Relaxed structures from a DFT study of an adatom of Au on free-standing monolayer 1T-SnS2

They can include metastable forms and reference structures, such as a clean host or a free molecule. Learned potentials proposed many of the starting structures, and made any amorphous part.

A slab (AuS72Sn36, charge +2, net moment 1 μB), relaxed in r2SCAN+rVV10:
109
Lattice="21.931 0 0 -10.9655 18.9928 0 0 0 19" pbc="T T F"
S 1.986 1.149 7.917
S 19.94 1.168 7.872
S 10.979 16.688 7.866
S 10.952 4.216 8.047
S 14.605 4.22 8.031
S 18.26 4.237 8.027
S -1.82 7.394 8.033
S 9.125 7.378 8.048
S 12.779 7.378 8.028
S 16.436 7.388 8.014
S 10.955 10.539 8.027
S 14.616 10.538 8.009
S -3.647 10.555 8.015
S 0.016 10.56 8.046
S -5.471 13.719 8.023
S -1.811 13.725 8.04
S 9.13 13.71 8.05
S 12.798 13.695 8.017
S 5.473 1.045 8.082
S 9.134 1.057 8.058
S 12.79 1.057 8.055
S 16.439 1.054 8.054
S 0.002 4.224 8.083
S 3.639 4.22 8.087
S 7.295 4.214 8.061
S 1.832 7.387 8.07
S 5.48 7.383 8.064
S 7.308 10.549 8.057
S 3.665 10.558 8.067
S 1.847 13.727 8.066
S 5.494 13.728 8.081
S -7.308 16.885 8.072
S -3.652 16.888 8.059
S 0.012 16.889 8.06
S 3.671 16.888 8.08
S 7.321 16.891 8.084
Sn 10.949 18.985 8.434
Sn 10.966 0.002 9.527
Sn 14.588 0.006 9.535
Sn 5.496 3.174 9.538
Sn 9.137 3.168 9.527
Sn 12.777 3.173 9.516
Sn 16.412 3.191 9.5
Sn -1.879 3.296 9.53
Sn 7.312 6.331 9.531
Sn 10.958 6.328 9.51
Sn 14.605 6.338 9.496
Sn -3.68 6.386 9.492
Sn -0.009 6.396 9.537
Sn 3.667 6.367 9.543
Sn -5.481 9.498 9.48
Sn -1.827 9.519 9.497
Sn 1.83 9.518 9.529
Sn 5.484 9.498 9.533
Sn 9.135 9.481 9.517
Sn 12.791 9.481 9.493
Sn -7.276 12.614 9.483
Sn 7.299 12.632 9.535
Sn 10.969 12.62 9.494
Sn -3.636 12.652 9.491
Sn 0.007 12.667 9.519
Sn 3.651 12.66 9.544
Sn -9.05 15.719 9.519
Sn -5.431 15.788 9.524
Sn -1.808 15.82 9.52
Sn 1.824 15.826 9.541
Sn 9.094 15.763 9.534
Sn -3.619 18.986 9.534
Sn 7.232 18.988 9.538
Sn 1.83 3.26 9.583
Sn 5.454 15.812 9.564
Sn -7.227 18.949 9.576
S 10.98 14.801 10.943
S 3.592 2.072 10.99
S 7.296 2.099 11.001
S 10.963 2.109 10.992
S 14.628 2.118 10.985
S 18.306 2.109 10.95
S 1.818 5.331 11.034
S 5.467 5.268 11.005
S 9.133 5.273 10.99
S 12.792 5.279 10.975
S 16.449 5.284 10.961
S -1.868 5.358 10.991
S 7.309 8.441 10.995
S 10.968 8.442 10.974
S 14.624 8.445 10.956
S -3.665 8.466 10.961
S -0.008 8.474 10.995
S 3.653 8.458 11.01
S -5.468 11.59 10.956
S -1.827 11.61 10.974
S 1.826 11.614 11.002
S 5.485 11.606 11.012
S 9.149 11.612 10.983
S 12.8 11.607 10.954
S -7.259 14.698 10.979
S -3.633 14.752 10.985
S 0.003 14.77 10.998
S 3.65 14.771 11.022
S 7.305 14.763 11.024
S -5.439 17.901 11.023
S -1.816 17.928 11.001
S 1.825 17.94 11.008
S 5.469 17.938 11.025
S 9.04 17.881 11.017
Au 0.188 0.107 11.082
S -0.091 2.408 11.134
S -8.923 17.708 11.127

A slab (AuS72Sn36, charge +2, net moment 1 μB), relaxed in r2SCAN+rVV10:
109
Lattice="21.931 0 0 -10.9655 18.9928 0 0 0 19" pbc="T T F"
S 16.408 1.087 7.737
S 20.028 1.189 7.703
S 5.485 13.698 7.737
S 9.147 13.666 7.738
S 11.047 16.749 7.706
S 3.641 16.893 7.737
S 7.311 16.881 7.698
S 12.765 1.072 7.792
S 10.941 4.221 7.844
S 14.599 4.237 7.801
S 18.281 4.241 7.823
S -1.809 7.381 7.843
S 9.127 7.364 7.843
S 12.778 7.377 7.823
S 16.434 7.391 7.807
S 0.002 10.54 7.805
S 3.657 10.528 7.793
S 7.312 10.518 7.792
S 10.97 10.524 7.802
S 14.618 10.537 7.808
S -3.655 10.551 7.812
S -5.477 13.735 7.843
S -1.836 13.723 7.804
S 1.819 13.711 7.761
S 12.815 13.712 7.825
S -0.019 16.895 7.793
S 9.107 1.066 7.86
S 7.28 4.202 7.902
S 1.831 7.363 7.868
S 5.477 7.353 7.86
S -3.673 16.896 7.869
S 5.426 1.046 7.98
S 1.84 1.061 8.042
S 0.025 4.204 7.97
S 3.619 4.174 7.98
S -7.312 16.912 7.973
Sn 10.781 18.886 8.797
Sn 7.295 12.636 9.224
Sn 3.648 12.658 9.219
Sn 9.09 15.749 9.165
Sn 1.822 15.822 9.218
Sn 5.459 15.813 9.177
Sn 3.626 18.991 9.224
Sn 7.218 18.989 9.163
Sn 9.136 3.169 9.346
Sn 12.779 3.17 9.288
Sn 16.418 3.185 9.251
Sn 7.312 6.327 9.345
Sn 10.959 6.327 9.32
Sn 14.609 6.337 9.293
Sn -3.676 6.372 9.278
Sn -5.479 9.498 9.278
Sn -1.826 9.513 9.287
Sn 1.831 9.51 9.288
Sn 5.482 9.496 9.284
Sn 9.135 9.481 9.289
Sn 12.793 9.482 9.295
Sn -7.284 12.622 9.279
Sn 10.969 12.625 9.253
Sn -3.639 12.654 9.286
Sn 0.003 12.663 9.252
Sn -1.814 15.821 9.286
Sn 0 18.991 9.284
Sn 5.499 3.174 9.429
Sn 20.052 3.245 9.354
Sn 0.001 6.38 9.368
Sn 3.667 6.361 9.37
Sn 12.838 15.743 9.36
Sn -5.439 15.802 9.37
Sn -3.622 18.987 9.371
Sn 1.828 3.246 9.544
Sn -7.237 18.952 9.544
S 9.142 17.941 10.536
S 14.63 2.094 10.718
S 18.258 2.062 10.704
S 16.448 5.27 10.746
S -1.812 11.615 10.746
S 1.841 11.632 10.726
S 5.483 11.633 10.714
S 9.13 11.622 10.718
S 12.789 11.608 10.746
S 0.03 14.77 10.726
S 3.667 14.779 10.678
S 7.297 14.781 10.662
S 10.916 14.781 10.707
S 1.851 17.923 10.714
S 5.484 17.92 10.662
S 7.338 2.102 10.848
S 10.984 2.098 10.772
S -1.88 5.34 10.813
S 5.49 5.303 10.848
S 9.147 5.281 10.804
S 12.802 5.271 10.766
S 14.627 8.444 10.755
S -3.662 8.456 10.758
S -0.004 8.49 10.785
S 3.665 8.496 10.784
S 7.31 8.462 10.771
S 10.967 8.45 10.766
S -5.472 11.592 10.758
S -7.279 14.692 10.816
S -3.613 14.743 10.786
S -1.774 17.916 10.784
S 3.657 2.11 10.945
S 1.852 5.4 10.891
S -5.363 17.895 10.893
S -0.084 2.543 11.131
S -8.803 17.652 11.136
Au 0.665 0.385 11.302

A slab (AuS72Sn36, net moment 1 μB), relaxed in r2SCAN+rVV10:
109
Lattice="21.931 0 0 -10.9655 18.9928 0 0 0 19" pbc="T T F"
S 12.78 1.064 7.742
S 16.434 1.071 7.748
S 19.995 1.181 7.722
S 3.653 10.54 7.739
S 7.311 10.536 7.742
S 1.82 13.713 7.725
S 5.472 13.704 7.714
S 9.146 13.697 7.749
S 11.021 16.726 7.724
S -0.012 16.886 7.739
S 3.638 16.88 7.714
S 7.295 16.873 7.71
S 9.129 1.062 7.775
S 7.293 4.21 7.803
S 10.958 4.22 7.763
S 14.622 4.226 7.762
S 18.29 4.221 7.816
S -1.81 7.38 7.792
S 1.818 7.375 7.796
S 5.485 7.375 7.775
S 9.134 7.381 7.763
S 12.796 7.388 7.762
S 16.447 7.388 7.768
S -0.002 10.544 7.753
S -3.655 10.552 7.759
S 10.97 10.551 7.763
S 14.621 10.551 7.768
S -5.479 13.735 7.793
S -1.835 13.72 7.754
S 12.801 13.73 7.818
S -3.669 16.88 7.797
S 5.444 1.044 7.888
S 1.925 1.111 7.928
S 0.014 4.2 7.919
S 3.626 4.193 7.888
S -7.321 16.904 7.921
Sn 10.826 18.914 8.829
Sn 10.968 0 9.216
Sn 9.143 3.17 9.249
Sn 12.789 3.169 9.223
Sn 16.431 3.175 9.245
Sn 7.317 6.334 9.249
Sn 10.967 6.332 9.229
Sn 14.617 6.334 9.234
Sn -5.481 9.498 9.229
Sn -1.827 9.504 9.229
Sn 1.831 9.503 9.225
Sn 5.484 9.499 9.215
Sn 9.139 9.491 9.224
Sn 12.793 9.492 9.235
Sn 7.294 12.643 9.201
Sn 10.965 12.643 9.246
Sn -3.648 12.659 9.23
Sn 0 12.662 9.206
Sn 3.648 12.657 9.188
Sn -1.82 15.827 9.225
Sn 1.82 15.824 9.188
Sn 5.457 15.812 9.171
Sn 9.083 15.78 9.21
Sn 3.63 18.988 9.201
Sn 7.241 18.97 9.21
Sn 7.339 0.001 9.276
Sn 5.499 3.175 9.326
Sn -3.665 6.357 9.255
Sn 0.005 6.361 9.306
Sn 3.67 6.356 9.276
Sn -7.293 12.641 9.256
Sn -5.454 15.816 9.307
Sn 20.068 3.218 9.361
Sn 12.822 15.77 9.363
Sn 1.841 3.223 9.451
Sn -7.254 18.975 9.452
S 3.647 14.767 10.65
S 9.033 17.878 10.615
S 10.979 2.106 10.693
S 14.611 2.105 10.688
S 18.243 2.074 10.719
S 9.151 5.283 10.707
S 12.794 5.275 10.694
S 16.43 5.279 10.711
S 10.965 8.443 10.694
S 14.621 8.442 10.698
S -3.662 8.467 10.706
S 0.001 8.485 10.722
S 3.673 8.485 10.705
S 7.313 8.455 10.694
S -5.464 11.588 10.706
S -1.82 11.611 10.689
S 1.833 11.619 10.674
S 5.472 11.609 10.669
S 9.128 11.601 10.688
S 12.786 11.59 10.712
S -3.617 14.751 10.723
S 0.014 14.771 10.674
S 7.27 14.751 10.663
S 10.917 14.762 10.721
S -1.78 17.931 10.705
S 1.824 17.927 10.669
S 5.444 17.914 10.663
S 7.353 2.121 10.751
S 5.513 5.308 10.751
S -1.867 5.355 10.772
S 1.87 5.394 10.804
S -7.261 14.699 10.773
S -5.359 17.915 10.805
S 3.696 2.134 10.864
S -0.041 2.577 11.105
S -8.753 17.669 11.107
Au 0.737 0.426 11.29

A slab (AuS72Sn36, net moment 1 μB), relaxed in r2SCAN+rVV10:
109
Lattice="21.931 0 0 -10.9655 18.9928 0 0 0 19" pbc="T T F"
S 2.035 1.174 7.86
S 19.899 1.174 7.858
S 10.967 16.644 7.863
S 5.481 1.049 8.038
S 16.451 1.049 8.035
S 9.141 1.059 8.002
S 12.79 1.058 8.001
S 0.001 4.234 8.044
S 3.649 4.223 8.037
S 7.307 4.219 8.008
S 10.966 4.219 8
S 14.625 4.22 8.007
S 18.284 4.223 8.036
S -1.821 7.396 8.007
S 1.823 7.396 8.007
S 5.487 7.388 8.004
S 9.136 7.389 8.002
S 12.796 7.389 8.002
S 16.445 7.389 8.004
S 7.312 10.548 8.006
S 14.62 10.549 8.007
S -3.655 10.553 7.997
S 0 10.554 7.998
S 3.656 10.552 7.997
S 10.966 10.558 8.013
S -5.473 13.717 8.01
S -1.826 13.716 7.998
S 1.826 13.716 7.997
S 5.473 13.717 8.007
S 9.134 13.722 8.041
S 12.798 13.723 8.043
S -7.299 16.876 8.048
S -3.65 16.873 8.008
S 0 16.882 7.994
S 3.65 16.873 8.005
S 7.301 16.876 8.044
Sn 0.001 0 8.537
Sn 10.966 -0.001 9.464
Sn -1.829 3.221 9.535
Sn 1.831 3.22 9.536
Sn 5.491 3.171 9.492
Sn 9.141 3.168 9.471
Sn 12.791 3.168 9.47
Sn 16.441 3.171 9.489
Sn 7.314 6.332 9.473
Sn 10.966 6.331 9.465
Sn 14.618 6.332 9.472
Sn -3.661 6.354 9.481
Sn 0.001 6.364 9.492
Sn 3.663 6.355 9.482
Sn -5.481 9.497 9.468
Sn -1.828 9.505 9.466
Sn 1.829 9.505 9.466
Sn 5.482 9.498 9.468
Sn 9.139 9.494 9.476
Sn 12.793 9.494 9.476
Sn -7.293 12.645 9.486
Sn 7.294 12.645 9.485
Sn -3.648 12.657 9.467
Sn 0 12.662 9.463
Sn 3.649 12.657 9.466
Sn 10.966 12.653 9.497
Sn -9.091 15.798 9.542
Sn -5.454 15.811 9.495
Sn -1.82 15.824 9.465
Sn 1.82 15.824 9.463
Sn 5.455 15.811 9.491
Sn 9.092 15.798 9.539
Sn -7.261 18.968 9.538
Sn -3.631 18.988 9.481
Sn 3.632 18.988 9.479
Sn 7.262 18.968 9.535
S 7.32 2.118 10.947
S 10.966 2.11 10.933
S 14.612 2.117 10.945
S 5.494 5.28 10.948
S 9.141 5.277 10.934
S 12.791 5.277 10.934
S 16.439 5.28 10.947
S 7.31 8.441 10.937
S 10.966 8.438 10.937
S 14.622 8.441 10.937
S -3.661 8.461 10.939
S 0.001 8.469 10.944
S 3.662 8.462 10.939
S -5.467 11.59 10.942
S -1.825 11.608 10.934
S 1.826 11.608 10.934
S 5.468 11.591 10.94
S -3.63 14.759 10.946
S 0.001 14.771 10.933
S 3.632 14.76 10.943
S -1.805 17.935 10.937
S 1.807 17.934 10.936
S 3.643 2.105 10.958
S 18.288 2.104 10.955
S -1.846 5.344 10.965
S 1.847 5.344 10.966
S 9.139 11.596 10.952
S 12.792 11.596 10.953
S -7.259 14.722 10.971
S 7.26 14.723 10.968
S 10.965 14.788 10.962
S -5.413 17.921 10.968
S 5.414 17.921 10.964
Au -0.002 0 11.142
S 0.001 2.398 11.089
S -8.888 17.795 11.093
S 8.888 17.794 11.091

A slab (AuS72Sn36, charge +1), relaxed in r2SCAN+rVV10:
109
Lattice="21.931 0 0 -10.9655 18.9928 0 0 0 19" pbc="T T F"
S 16.417 1.079 7.738
S 20.031 1.191 7.723
S 5.479 13.705 7.745
S 9.14 13.679 7.727
S 11.043 16.757 7.713
S 3.644 16.888 7.746
S 7.307 16.884 7.709
S 9.111 1.055 7.812
S 12.774 1.06 7.761
S 7.272 4.2 7.84
S 10.945 4.214 7.775
S 14.615 4.226 7.761
S 18.294 4.232 7.823
S -1.805 7.383 7.83
S 5.466 7.363 7.818
S 9.121 7.369 7.774
S 12.788 7.381 7.757
S 16.454 7.387 7.773
S 0.008 10.549 7.806
S 3.65 10.542 7.79
S 7.301 10.531 7.759
S 10.966 10.541 7.751
S -3.643 10.555 7.784
S 14.626 10.551 7.764
S -5.472 13.736 7.813
S -1.823 13.723 7.798
S 1.825 13.715 7.776
S 12.811 13.726 7.805
S -3.666 16.886 7.84
S -0.007 16.884 7.783
S 5.419 1.039 7.943
S 3.606 4.177 7.95
S 1.823 7.374 7.856
S 1.833 1.061 8.025
S 0.019 4.204 7.968
S -7.315 16.911 7.951
Sn 10.787 18.891 8.817
Sn 14.591 0.001 9.217
Sn 18.189 -0.001 9.178
Sn 12.781 3.171 9.231
Sn 16.421 3.188 9.24
Sn 10.961 6.328 9.232
Sn 14.61 6.337 9.232
Sn -5.48 9.498 9.237
Sn 9.136 9.483 9.225
Sn 12.793 9.484 9.224
Sn 7.296 12.636 9.211
Sn 10.971 12.627 9.225
Sn 3.651 12.66 9.237
Sn 1.823 15.825 9.235
Sn 5.459 15.814 9.192
Sn 9.094 15.753 9.169
Sn 10.967 0 9.251
Sn 9.137 3.168 9.276
Sn 7.312 6.329 9.278
Sn -3.672 6.371 9.272
Sn 3.666 6.361 9.334
Sn -1.826 9.512 9.271
Sn 1.832 9.511 9.285
Sn 5.483 9.498 9.255
Sn -7.284 12.627 9.255
Sn -3.641 12.655 9.261
Sn 0.005 12.665 9.26
Sn -5.443 15.804 9.338
Sn -1.813 15.824 9.273
Sn -3.624 18.988 9.322
Sn 5.492 3.171 9.376
Sn -1.874 3.251 9.38
Sn 0 6.378 9.358
Sn -9.087 15.744 9.361
Sn 1.827 3.244 9.529
Sn -7.242 18.952 9.521
S 9.14 17.937 10.546
S 10.981 2.11 10.717
S 14.618 2.104 10.692
S 18.248 2.068 10.709
S 9.152 5.284 10.728
S 12.791 5.276 10.696
S 16.429 5.28 10.714
S 10.966 8.442 10.692
S 14.615 8.441 10.696
S -3.673 8.466 10.73
S 7.321 8.456 10.718
S -5.472 11.584 10.72
S -1.821 11.614 10.734
S 1.839 11.628 10.731
S 5.493 11.624 10.703
S 9.134 11.61 10.682
S 12.787 11.591 10.7
S 0.02 14.774 10.725
S 3.667 14.78 10.691
S 7.3 14.775 10.664
S 10.918 14.768 10.694
S -1.777 17.931 10.749
S 1.844 17.937 10.703
S 5.479 17.925 10.669
S 7.344 2.11 10.79
S 5.503 5.303 10.795
S -1.886 5.359 10.805
S -0.006 8.49 10.776
S 3.677 8.49 10.759
S -7.267 14.681 10.785
S -3.618 14.745 10.761
S 3.672 2.117 10.915
S 1.863 5.405 10.869
S -5.352 17.9 10.855
S -0.074 2.551 11.128
S -8.79 17.647 11.117
Au 0.703 0.401 11.291

A slab (AuS72Sn36, charge +1), relaxed in r2SCAN+rVV10:
109
Lattice="21.931 0 0 -10.9655 18.9928 0 0 0 19" pbc="T T F"
S 1.989 1.147 7.902
S 19.942 1.146 7.905
S 10.966 16.696 7.91
S 9.137 1.056 8.008
S 12.798 1.057 8.011
S 3.645 4.217 8.048
S 7.304 4.215 8.011
S 10.967 4.218 8.001
S 14.63 4.215 8.016
S -1.827 7.388 8.017
S 1.827 7.388 8.015
S 5.485 7.384 8.004
S 9.139 7.387 8
S 12.795 7.387 8.002
S 16.447 7.383 8.009
S -3.656 10.552 8
S 0 10.553 7.999
S 3.657 10.554 7.998
S 7.315 10.555 8.009
S 10.967 10.563 8.017
S 14.617 10.554 8.011
S -5.481 13.718 8.022
S -1.827 13.718 8.002
S 1.829 13.719 8.003
S 5.483 13.72 8.024
S -3.655 16.88 8.021
S 0.002 16.883 8.002
S 3.657 16.881 8.025
S 5.475 1.045 8.052
S 16.458 1.045 8.058
S 0 4.229 8.068
S 18.287 4.217 8.054
S 9.136 13.73 8.059
S 12.797 13.729 8.058
S -7.303 16.878 8.075
S 7.304 16.879 8.079
Sn 0.001 0.001 8.498
Sn 5.5 3.174 9.5
Sn 9.144 3.169 9.474
Sn 12.788 3.169 9.477
Sn 16.433 3.175 9.507
Sn 7.318 6.333 9.471
Sn 10.966 6.331 9.464
Sn 14.615 6.333 9.477
Sn -3.667 6.366 9.493
Sn 0.001 6.381 9.505
Sn 3.668 6.366 9.488
Sn -5.481 9.498 9.472
Sn -1.828 9.511 9.47
Sn 1.83 9.511 9.468
Sn 5.482 9.497 9.469
Sn 9.14 9.489 9.476
Sn 12.793 9.489 9.477
Sn -7.286 12.634 9.498
Sn 7.287 12.634 9.498
Sn 10.966 12.644 9.51
Sn -3.643 12.654 9.473
Sn 0.001 12.662 9.465
Sn 3.644 12.654 9.474
Sn -5.439 15.803 9.512
Sn -1.814 15.822 9.474
Sn 1.816 15.822 9.476
Sn 5.441 15.803 9.516
Sn -3.618 18.986 9.494
Sn 0.001 18.991 9.473
Sn 3.62 18.986 9.5
Sn -1.838 3.256 9.569
Sn 1.84 3.256 9.565
Sn -9.065 15.773 9.576
Sn 9.066 15.772 9.577
Sn -7.225 18.957 9.572
Sn 7.227 18.957 9.577
S 10.965 2.11 10.94
S 9.141 5.277 10.935
S 12.79 5.278 10.938
S 7.31 8.44 10.937
S 10.966 8.436 10.938
S 14.622 8.441 10.94
S -3.66 8.464 10.947
S 3.662 8.463 10.944
S -5.464 11.589 10.95
S -1.821 11.609 10.939
S 1.823 11.608 10.939
S 5.466 11.588 10.949
S 0 14.766 10.942
S -1.804 17.932 10.949
S 3.633 2.099 10.969
S 7.318 2.111 10.954
S 14.614 2.111 10.959
S 18.301 2.099 10.975
S 5.486 5.282 10.951
S 16.446 5.283 10.957
S -1.848 5.36 10.99
S 1.851 5.359 10.986
S 0.001 8.475 10.952
S 9.134 11.599 10.959
S 12.798 11.599 10.959
S -7.248 14.712 10.996
S 7.25 14.711 10.998
S -3.624 14.755 10.958
S 3.626 14.754 10.96
S 10.967 14.798 10.978
S -5.399 17.916 10.994
S 1.804 17.932 10.952
S 5.4 17.915 10.998
Au 0 0.004 11.098
S 0.002 2.381 11.081
S -8.905 17.805 11.087
S 8.908 17.804 11.09

A slab (AuS72Sn36, charge +2, net moment 1 μB), relaxed in HSE06:
109
Lattice="21.9573 0 0 -10.9787 19.0156 0 0 0 19" pbc="T T F"
S 19.953 1.254 7.698
S 11.063 16.653 7.7
S 16.377 1.105 7.865
S 14.589 4.246 7.933
S 18.283 4.263 7.949
S 16.451 7.403 7.946
S 10.971 10.513 7.935
S 14.637 10.546 7.947
S 9.146 13.631 7.868
S 7.405 16.953 7.935
S 9.104 1.051 8.031
S 12.767 1.06 7.968
S 10.931 4.213 7.988
S -1.812 7.406 7.99
S 1.831 7.386 8.044
S 5.462 7.36 8.033
S 9.113 7.361 7.99
S 12.78 7.38 7.956
S 7.301 10.527 7.97
S -3.647 10.571 7.963
S 0.02 10.573 7.995
S 3.668 10.565 8.003
S -5.472 13.743 7.989
S -1.812 13.746 7.994
S 1.851 13.745 7.992
S 12.833 13.703 7.951
S 5.511 13.752 7.971
S -3.667 16.908 8.043
S 0.005 16.91 8.001
S 3.686 16.912 7.969
S 1.819 1.05 8.13
S 5.408 1.028 8.134
S 0.016 4.22 8.096
S 3.594 4.17 8.135
S 7.264 4.195 8.052
S -7.315 16.919 8.097
Sn 10.741 18.879 8.496
Sn 18.175 0.101 9.245
Sn 9.175 15.691 9.247
Sn 14.594 0.014 9.397
Sn 12.772 3.177 9.418
Sn 16.406 3.229 9.361
Sn 10.956 6.326 9.434
Sn -3.691 6.401 9.411
Sn 14.609 6.351 9.405
Sn -5.488 9.509 9.403
Sn -1.829 9.533 9.431
Sn 9.137 9.473 9.42
Sn 12.804 9.477 9.407
Sn -7.28 12.619 9.412
Sn 7.309 12.632 9.399
Sn 10.999 12.594 9.364
Sn -3.638 12.665 9.43
Sn 0.011 12.684 9.446
Sn 3.663 12.681 9.443
Sn 1.835 15.847 9.441
Sn 5.483 15.843 9.425
Sn 10.966 -0.001 9.455
Sn 5.476 3.162 9.55
Sn 9.126 3.163 9.481
Sn -1.889 3.305 9.463
Sn 7.302 6.322 9.482
Sn -0.013 6.405 9.502
Sn 3.654 6.358 9.52
Sn 1.833 9.53 9.466
Sn 5.482 9.498 9.457
Sn -9.06 15.727 9.465
Sn -5.438 15.802 9.502
Sn -1.809 15.839 9.464
Sn -3.645 19.001 9.519
Sn 1.79 3.244 9.664
Sn -7.273 18.943 9.664
S 9.399 18.105 10.527
S 14.65 2.118 10.838
S 18.285 2.09 10.783
S 16.45 5.286 10.847
S 9.159 11.629 10.841
S 12.803 11.603 10.849
S 7.389 14.837 10.81
S 10.952 14.792 10.785
S 5.564 17.997 10.808
S 10.981 2.107 10.903
S 9.141 5.277 10.918
S 12.801 5.278 10.87
S -1.901 5.364 10.916
S 10.971 8.447 10.871
S 14.633 8.448 10.859
S -3.677 8.476 10.873
S -0.015 8.499 10.925
S 3.66 8.487 10.936
S 7.316 8.456 10.905
S -5.477 11.593 10.874
S -1.822 11.625 10.892
S 1.844 11.644 10.906
S 5.508 11.647 10.889
S -7.282 14.687 10.917
S -3.625 14.754 10.924
S 0.027 14.791 10.905
S 3.693 14.81 10.89
S -1.799 17.942 10.934
S 1.861 17.963 10.887
S 3.584 2.069 11.038
S 7.308 2.096 10.97
S 5.469 5.28 10.971
S 1.811 5.376 11.016
S -5.416 17.896 11.016
S -0.148 2.491 11.196
S -8.891 17.641 11.198
Au 0.462 0.264 11.302

A slab (AuS72Sn36, charge +1), relaxed in HSE06:
109
Lattice="21.9573 0 0 -10.9787 19.0156 0 0 0 19" pbc="T T F"
S 1.985 1.149 7.907
S 19.976 1.149 7.895
S 10.982 16.729 7.893
S 9.142 1.067 7.997
S 12.81 1.066 7.99
S 16.481 1.05 8.035
S 7.309 4.222 8.019
S 10.976 4.227 8.003
S 14.645 4.222 8.006
S 18.314 4.22 8.042
S -1.828 7.391 7.997
S 1.832 7.39 8.002
S 5.493 7.385 8.003
S 9.148 7.392 8.005
S 12.806 7.393 7.999
S 16.464 7.387 7.993
S -3.664 10.56 7.965
S 0.001 10.559 7.96
S 3.666 10.558 7.968
S 7.327 10.561 7.993
S 10.978 10.571 8.005
S 14.63 10.564 7.99
S -5.492 13.737 7.989
S -1.832 13.735 7.955
S 1.832 13.734 7.953
S 5.492 13.734 7.984
S 9.148 13.748 8.033
S 12.81 13.75 8.037
S -3.663 16.908 7.993
S -0.001 16.912 7.962
S 3.662 16.906 7.983
S 7.314 16.902 8.046
S 5.475 1.051 8.052
S 0.003 4.233 8.067
S 3.645 4.218 8.056
S -7.313 16.904 8.061
Sn 0 0.002 8.487
Sn 10.979 -0.001 9.432
Sn -5.487 9.509 9.431
Sn -1.831 9.523 9.419
Sn 1.832 9.523 9.423
Sn 5.488 9.509 9.438
Sn -3.647 12.669 9.414
Sn 0 12.678 9.398
Sn 3.648 12.669 9.412
Sn -1.816 15.841 9.414
Sn 1.817 15.841 9.41
Sn 5.504 3.178 9.493
Sn 9.154 3.174 9.462
Sn 12.804 3.174 9.454
Sn 16.453 3.178 9.476
Sn 7.325 6.341 9.465
Sn 10.979 6.339 9.455
Sn 14.632 6.341 9.454
Sn -3.671 6.374 9.462
Sn 0 6.391 9.478
Sn 3.671 6.374 9.474
Sn 9.15 9.502 9.456
Sn 12.807 9.502 9.452
Sn -7.294 12.65 9.456
Sn 7.295 12.651 9.453
Sn 10.978 12.66 9.472
Sn -9.073 15.793 9.545
Sn -5.444 15.821 9.468
Sn 5.445 15.822 9.458
Sn 9.074 15.794 9.535
Sn -3.623 19.009 9.466
Sn 3.624 19.009 9.452
Sn 7.235 18.977 9.538
Sn -1.839 3.263 9.551
Sn 1.837 3.263 9.562
Sn -7.234 18.977 9.556
S 3.635 2.098 10.941
S 7.327 2.108 10.923
S 10.981 2.105 10.898
S 14.633 2.107 10.909
S 18.319 2.097 10.925
S 5.49 5.29 10.926
S 9.152 5.283 10.911
S 12.809 5.282 10.904
S 16.468 5.288 10.912
S -1.852 5.372 10.949
S -3.662 8.481 10.891
S -0.001 8.495 10.896
S 3.661 8.483 10.898
S 7.315 8.458 10.902
S 10.98 8.452 10.904
S 14.644 8.456 10.895
S -5.466 11.607 10.887
S -1.821 11.628 10.864
S 1.823 11.629 10.865
S 5.467 11.611 10.887
S 9.143 11.621 10.908
S 12.814 11.619 10.908
S -7.252 14.726 10.942
S 7.252 14.731 10.934
S -3.623 14.77 10.888
S 0.002 14.782 10.861
S 3.626 14.772 10.882
S 10.977 14.818 10.922
S -5.4 17.929 10.949
S -1.802 17.945 10.891
S 1.808 17.946 10.885
S 5.403 17.931 10.935
S -0.004 2.383 11.05
S 1.848 5.373 10.957
S -8.913 17.819 11.048
S 8.916 17.824 11.032
Au -10.973 19.014 11.107
